Relaxed structures from a DFT study of SiCl3F adsorbed on Si-terminated C49-TiSi2(021) (axes a < c < b)

They can include metastable forms and reference structures, such as a clean host or a free molecule. Learned potentials proposed many of the starting structures, and made any amorphous part.

A slab (Cl3FSi61Ti30), relaxed in rev-vdW-DF2 with the first 50 atoms held:
95
Lattice="11.7086 0 0 -1.6479 11.592 0 0 0 27.5" pbc="T T F"
Si 1.822 2.099 6
Si 10.859 4.418 6
Si 8.188 6.736 6
Si 5.517 9.055 6
Si 2.845 11.373 6
Si 8.806 2.053 6.371
Si 6.135 4.371 6.371
Si 3.464 6.689 6.371
Si 0.793 9.008 6.371
Si 9.83 11.326 6.371
Ti 7.108 0.096 7.026
Ti 4.437 2.414 7.026
Ti 1.766 4.732 7.026
Ti -0.906 7.051 7.026
Ti 8.132 9.369 7.026
Ti 11.299 2.226 7.299
Ti 8.627 4.544 7.299
Ti 5.956 6.863 7.299
Ti 3.285 9.181 7.299
Ti 0.614 11.499 7.299
Si 9.6 0.269 7.954
Si 6.929 2.587 7.954
Si 4.258 4.906 7.954
Si 1.586 7.224 7.954
Si -1.085 9.543 7.954
Si 4.876 0.222 8.325
Si 2.205 2.541 8.325
Si -0.466 4.859 8.325
Si 8.571 7.177 8.325
Si 5.9 9.496 8.325
Si 0.732 0.844 9.162
Si 9.77 3.162 9.162
Si 7.098 5.481 9.162
Si 4.427 7.799 9.162
Si 1.756 10.117 9.162
Si 7.717 0.797 9.533
Si 5.045 3.115 9.533
Si 2.374 5.434 9.533
Si -0.297 7.752 9.533
Si 8.74 10.07 9.533
Ti 3.347 1.158 10.188
Ti 0.676 3.477 10.188
Ti 9.713 5.795 10.188
Ti 7.042 8.114 10.188
Ti 4.371 10.432 10.188
Ti 10.209 0.97 10.46
Ti 7.538 3.289 10.46
Ti 4.866 5.607 10.46
Ti 2.195 7.926 10.46
Ti -0.476 10.244 10.46
Si 5.844 1.337 11.135
Si 3.172 3.655 11.136
Si 0.501 5.974 11.135
Si 9.538 8.293 11.136
Si 6.868 10.61 11.136
Si 1.149 1.323 11.515
Si 10.186 3.642 11.515
Si 7.514 5.961 11.516
Si 4.844 8.278 11.516
Si 2.173 10.597 11.515
Si 8.716 1.948 12.327
Si 6.044 4.266 12.326
Si 3.373 6.584 12.326
Si 0.701 8.903 12.327
Si 9.739 11.221 12.327
Si 3.928 1.823 12.812
Si 1.252 4.145 12.812
Si 10.291 6.463 12.811
Si 7.62 8.779 12.813
Si 4.95 11.098 12.811
Ti 11.251 2.171 13.335
Ti 8.58 4.49 13.337
Ti 5.907 6.806 13.339
Ti 3.237 9.126 13.337
Ti 0.566 11.444 13.335
Ti 6.462 2.048 13.615
Ti 3.789 4.366 13.615
Ti 1.118 6.686 13.615
Ti 10.155 9.004 13.615
Ti 7.485 11.322 13.615
Si 4.798 0.124 14.364
Si 2.12 2.442 14.352
Si -0.552 4.768 14.364
Si 8.489 7.082 14.367
Si 5.817 9.401 14.367
Si 8.888 2.145 14.643
Si 6.215 4.461 14.643
Si 3.542 6.781 14.643
Si 0.873 9.102 14.643
Si 9.912 11.421 14.644
F 3.837 4.408 17.449
Cl 3.524 1.507 17.877
Cl 1.005 3.707 17.877
Si 2.962 3.405 18.32
Cl 3.317 3.811 20.276

A slab (Cl3FSi61Ti30), relaxed in rev-vdW-DF2 with the first 50 atoms held:
95
Lattice="11.7086 0 0 -1.6479 11.592 0 0 0 27.5" pbc="T T F"
Si 1.822 2.099 6
Si 10.859 4.418 6
Si 8.188 6.736 6
Si 5.517 9.055 6
Si 2.845 11.373 6
Si 8.806 2.053 6.371
Si 6.135 4.371 6.371
Si 3.464 6.689 6.371
Si 0.793 9.008 6.371
Si 9.83 11.326 6.371
Ti 7.108 0.096 7.026
Ti 4.437 2.414 7.026
Ti 1.766 4.732 7.026
Ti -0.906 7.051 7.026
Ti 8.132 9.369 7.026
Ti 11.299 2.226 7.299
Ti 8.627 4.544 7.299
Ti 5.956 6.863 7.299
Ti 3.285 9.181 7.299
Ti 0.614 11.499 7.299
Si 9.6 0.269 7.954
Si 6.929 2.587 7.954
Si 4.258 4.906 7.954
Si 1.586 7.224 7.954
Si -1.085 9.543 7.954
Si 4.876 0.222 8.325
Si 2.205 2.541 8.325
Si -0.466 4.859 8.325
Si 8.571 7.177 8.325
Si 5.9 9.496 8.325
Si 0.732 0.844 9.162
Si 9.77 3.162 9.162
Si 7.098 5.481 9.162
Si 4.427 7.799 9.162
Si 1.756 10.117 9.162
Si 7.717 0.797 9.533
Si 5.045 3.115 9.533
Si 2.374 5.434 9.533
Si -0.297 7.752 9.533
Si 8.74 10.07 9.533
Ti 3.347 1.158 10.188
Ti 0.676 3.477 10.188
Ti 9.713 5.795 10.188
Ti 7.042 8.114 10.188
Ti 4.371 10.432 10.188
Ti 10.209 0.97 10.46
Ti 7.538 3.289 10.46
Ti 4.866 5.607 10.46
Ti 2.195 7.926 10.46
Ti -0.476 10.244 10.46
Si 5.843 1.337 11.135
Si 3.172 3.656 11.135
Si 0.501 5.974 11.136
Si 9.539 8.292 11.136
Si 6.868 10.61 11.135
Si 1.148 1.324 11.515
Si 10.186 3.642 11.516
Si 7.514 5.96 11.516
Si 4.844 8.279 11.516
Si 2.173 10.598 11.516
Si 8.716 1.948 12.327
Si 6.044 4.266 12.327
Si 3.373 6.585 12.327
Si 0.701 8.903 12.325
Si 9.739 11.221 12.327
Si 3.923 1.826 12.812
Si 1.254 4.143 12.813
Si 10.291 6.461 12.813
Si 7.619 8.78 12.813
Si 4.953 11.097 12.808
Ti 11.251 2.171 13.338
Ti 8.579 4.489 13.338
Ti 5.908 6.808 13.339
Ti 3.237 9.127 13.337
Ti 0.565 11.443 13.335
Ti 6.46 2.047 13.612
Ti 3.79 4.366 13.615
Ti 1.119 6.686 13.615
Ti 10.155 9.004 13.615
Ti 7.485 11.322 13.615
Si 4.795 0.122 14.348
Si 2.12 2.447 14.366
Si -0.549 4.764 14.367
Si 8.487 7.083 14.366
Si 5.819 9.401 14.369
Si 8.887 2.146 14.643
Si 6.215 4.461 14.643
Si 3.545 6.781 14.643
Si 0.871 9.101 14.641
Si 9.911 11.419 14.644
Cl 6.775 0.33 17.833
Cl 3.125 9.256 17.787
Cl 3.454 0.728 17.889
Si 3.363 11.155 18.473
F 3.381 11.106 20.059

A slab (Cl3FSi61Ti30), relaxed in rev-vdW-DF2 with the first 50 atoms held:
95
Lattice="11.7086 0 0 -1.6479 11.592 0 0 0 27.5" pbc="T T F"
Si 1.822 2.099 6
Si 10.859 4.418 6
Si 8.188 6.736 6
Si 5.517 9.055 6
Si 2.845 11.373 6
Si 8.806 2.053 6.371
Si 6.135 4.371 6.371
Si 3.464 6.689 6.371
Si 0.793 9.008 6.371
Si 9.83 11.326 6.371
Ti 7.108 0.096 7.026
Ti 4.437 2.414 7.026
Ti 1.766 4.732 7.026
Ti -0.906 7.051 7.026
Ti 8.132 9.369 7.026
Ti 11.299 2.226 7.299
Ti 8.627 4.544 7.299
Ti 5.956 6.863 7.299
Ti 3.285 9.181 7.299
Ti 0.614 11.499 7.299
Si 9.6 0.269 7.954
Si 6.929 2.587 7.954
Si 4.258 4.906 7.954
Si 1.586 7.224 7.954
Si -1.085 9.543 7.954
Si 4.876 0.222 8.325
Si 2.205 2.541 8.325
Si -0.466 4.859 8.325
Si 8.571 7.177 8.325
Si 5.9 9.496 8.325
Si 0.732 0.844 9.162
Si 9.77 3.162 9.162
Si 7.098 5.481 9.162
Si 4.427 7.799 9.162
Si 1.756 10.117 9.162
Si 7.717 0.797 9.533
Si 5.045 3.115 9.533
Si 2.374 5.434 9.533
Si -0.297 7.752 9.533
Si 8.74 10.07 9.533
Ti 3.347 1.158 10.188
Ti 0.676 3.477 10.188
Ti 9.713 5.795 10.188
Ti 7.042 8.114 10.188
Ti 4.371 10.432 10.188
Ti 10.209 0.97 10.46
Ti 7.538 3.289 10.46
Ti 4.866 5.607 10.46
Ti 2.195 7.926 10.46
Ti -0.476 10.244 10.46
Si 5.844 1.337 11.136
Si 3.174 3.655 11.135
Si 0.501 5.974 11.134
Si 9.538 8.293 11.135
Si 6.867 10.611 11.136
Si 1.149 1.323 11.515
Si 10.186 3.642 11.515
Si 7.515 5.961 11.516
Si 4.844 8.279 11.516
Si 2.172 10.598 11.516
Si 8.715 1.947 12.325
Si 6.044 4.266 12.326
Si 3.373 6.584 12.327
Si 0.702 8.903 12.327
Si 9.739 11.221 12.327
Si 3.924 1.825 12.815
Si 1.257 4.141 12.809
Si 10.29 6.465 12.81
Si 7.62 8.78 12.812
Si 4.949 11.098 12.814
Ti 11.25 2.171 13.334
Ti 8.581 4.489 13.337
Ti 5.909 6.807 13.339
Ti 3.237 9.126 13.338
Ti 0.566 11.444 13.338
Ti 6.461 2.049 13.615
Ti 3.79 4.367 13.616
Ti 1.118 6.684 13.612
Ti 10.155 9.004 13.614
Ti 7.485 11.321 13.615
Si -0.549 4.764 14.349
Si 4.794 0.127 14.367
Si 2.121 2.447 14.368
Si 8.487 7.085 14.366
Si 5.818 9.4 14.366
Si 8.886 2.143 14.641
Si 6.216 4.462 14.643
Si 3.543 6.782 14.643
Si 0.872 9.099 14.643
Si 9.91 11.419 14.644
F 8.637 4.527 17.369
Cl 11.212 3.2 17.899
Cl 10.745 6.512 17.914
Si 9.912 4.707 18.305
Cl 9.288 4.605 20.232

A slab (Cl3FSi61Ti30), relaxed in rev-vdW-DF2 with the first 50 atoms held:
95
Lattice="11.7086 0 0 -1.6479 11.592 0 0 0 27.5" pbc="T T F"
Si 1.822 2.099 6
Si 10.859 4.418 6
Si 8.188 6.736 6
Si 5.517 9.055 6
Si 2.845 11.373 6
Si 8.806 2.053 6.371
Si 6.135 4.371 6.371
Si 3.464 6.689 6.371
Si 0.793 9.008 6.371
Si 9.83 11.326 6.371
Ti 7.108 0.096 7.026
Ti 4.437 2.414 7.026
Ti 1.766 4.732 7.026
Ti -0.906 7.051 7.026
Ti 8.132 9.369 7.026
Ti 11.299 2.226 7.299
Ti 8.627 4.544 7.299
Ti 5.956 6.863 7.299
Ti 3.285 9.181 7.299
Ti 0.614 11.499 7.299
Si 9.6 0.269 7.954
Si 6.929 2.587 7.954
Si 4.258 4.906 7.954
Si 1.586 7.224 7.954
Si -1.085 9.543 7.954
Si 4.876 0.222 8.325
Si 2.205 2.541 8.325
Si -0.466 4.859 8.325
Si 8.571 7.177 8.325
Si 5.9 9.496 8.325
Si 0.732 0.844 9.162
Si 9.77 3.162 9.162
Si 7.098 5.481 9.162
Si 4.427 7.799 9.162
Si 1.756 10.117 9.162
Si 7.717 0.797 9.533
Si 5.045 3.115 9.533
Si 2.374 5.434 9.533
Si -0.297 7.752 9.533
Si 8.74 10.07 9.533
Ti 3.347 1.158 10.188
Ti 0.676 3.477 10.188
Ti 9.713 5.795 10.188
Ti 7.042 8.114 10.188
Ti 4.371 10.432 10.188
Ti 10.209 0.97 10.46
Ti 7.538 3.289 10.46
Ti 4.866 5.607 10.46
Ti 2.195 7.926 10.46
Ti -0.476 10.244 10.46
Si 5.845 1.337 11.136
Si 3.174 3.655 11.135
Si 0.501 5.973 11.135
Si 9.538 8.293 11.135
Si 6.867 10.611 11.136
Si 1.149 1.323 11.515
Si 10.186 3.642 11.515
Si 7.514 5.961 11.516
Si 4.843 8.279 11.516
Si 2.173 10.598 11.516
Si 8.716 1.947 12.325
Si 6.044 4.266 12.327
Si 3.373 6.584 12.327
Si 0.702 8.903 12.327
Si 9.739 11.222 12.327
Si 3.926 1.825 12.812
Si 1.256 4.141 12.812
Si 10.289 6.465 12.809
Si 7.621 8.779 12.813
Si 4.949 11.098 12.814
Ti 11.25 2.171 13.335
Ti 8.581 4.49 13.335
Ti 5.909 6.808 13.339
Ti 3.237 9.126 13.338
Ti 0.566 11.445 13.337
Ti 6.463 2.049 13.615
Ti 3.789 4.367 13.615
Ti 1.117 6.684 13.612
Ti 10.156 9.005 13.614
Ti 7.485 11.321 13.615
Si -0.554 4.763 14.347
Si 4.794 0.128 14.367
Si 2.125 2.443 14.366
Si 8.489 7.085 14.369
Si 5.818 9.4 14.366
Si 8.889 2.143 14.641
Si 6.216 4.464 14.643
Si 3.542 6.781 14.644
Si 0.873 9.101 14.642
Si 9.911 11.42 14.644
Cl 8.876 4.438 17.763
Cl -0.468 6.792 17.838
Cl 0.386 3.559 17.874
Si 10.721 4.934 18.46
F 10.662 4.934 20.046

A slab (Cl3FSi61Ti30), relaxed in rev-vdW-DF2 with the first 50 atoms held:
95
Lattice="11.7086 0 0 -1.6479 11.592 0 0 0 27.5" pbc="T T F"
Si 1.822 2.099 6
Si 10.859 4.418 6
Si 8.188 6.736 6
Si 5.517 9.055 6
Si 2.845 11.373 6
Si 8.806 2.053 6.371
Si 6.135 4.371 6.371
Si 3.464 6.689 6.371
Si 0.793 9.008 6.371
Si 9.83 11.326 6.371
Ti 7.108 0.096 7.026
Ti 4.437 2.414 7.026
Ti 1.766 4.732 7.026
Ti -0.906 7.051 7.026
Ti 8.132 9.369 7.026
Ti 11.299 2.226 7.299
Ti 8.627 4.544 7.299
Ti 5.956 6.863 7.299
Ti 3.285 9.181 7.299
Ti 0.614 11.499 7.299
Si 9.6 0.269 7.954
Si 6.929 2.587 7.954
Si 4.258 4.906 7.954
Si 1.586 7.224 7.954
Si -1.085 9.543 7.954
Si 4.876 0.222 8.325
Si 2.205 2.541 8.325
Si -0.466 4.859 8.325
Si 8.571 7.177 8.325
Si 5.9 9.496 8.325
Si 0.732 0.844 9.162
Si 9.77 3.162 9.162
Si 7.098 5.481 9.162
Si 4.427 7.799 9.162
Si 1.756 10.117 9.162
Si 7.717 0.797 9.533
Si 5.045 3.115 9.533
Si 2.374 5.434 9.533
Si -0.297 7.752 9.533
Si 8.74 10.07 9.533
Ti 3.347 1.158 10.188
Ti 0.676 3.477 10.188
Ti 9.713 5.795 10.188
Ti 7.042 8.114 10.188
Ti 4.371 10.432 10.188
Ti 10.209 0.97 10.46
Ti 7.538 3.289 10.46
Ti 4.866 5.607 10.46
Ti 2.195 7.926 10.46
Ti -0.476 10.244 10.46
Si 5.843 1.337 11.135
Si 3.173 3.655 11.135
Si 0.502 5.974 11.135
Si 9.539 8.292 11.135
Si 6.867 10.611 11.135
Si 1.149 1.324 11.516
Si 10.186 3.642 11.516
Si 7.515 5.961 11.516
Si 4.843 8.278 11.516
Si 2.172 10.597 11.516
Si 8.715 1.948 12.327
Si 6.044 4.265 12.322
Si 3.373 6.584 12.328
Si 0.702 8.902 12.326
Si 9.738 11.221 12.326
Si 3.924 1.823 12.813
Si 1.254 4.142 12.811
Si 10.293 6.46 12.811
Si 7.619 8.782 12.812
Si 4.948 11.098 12.811
Ti 11.25 2.171 13.338
Ti 8.578 4.49 13.337
Ti 5.909 6.806 13.337
Ti 3.238 9.125 13.339
Ti 0.565 11.444 13.337
Ti 6.46 2.047 13.614
Ti 3.789 4.365 13.614
Ti 1.119 6.684 13.615
Ti 10.156 9.003 13.614
Ti 7.484 11.322 13.615
Si 4.794 0.126 14.366
Si 2.121 2.445 14.366
Si -0.545 4.762 14.365
Si 8.492 7.085 14.358
Si 5.815 9.404 14.365
Si 8.884 2.146 14.645
Si 6.21 4.457 14.637
Si 3.546 6.78 14.645
Si 0.873 9.099 14.643
Si 9.91 11.418 14.643
Cl 9.033 5.125 17.755
Cl 6.507 7.309 17.761
F 6.2 4.401 18.079
Si 7.201 5.557 18.515
Cl 7.26 5.62 20.54
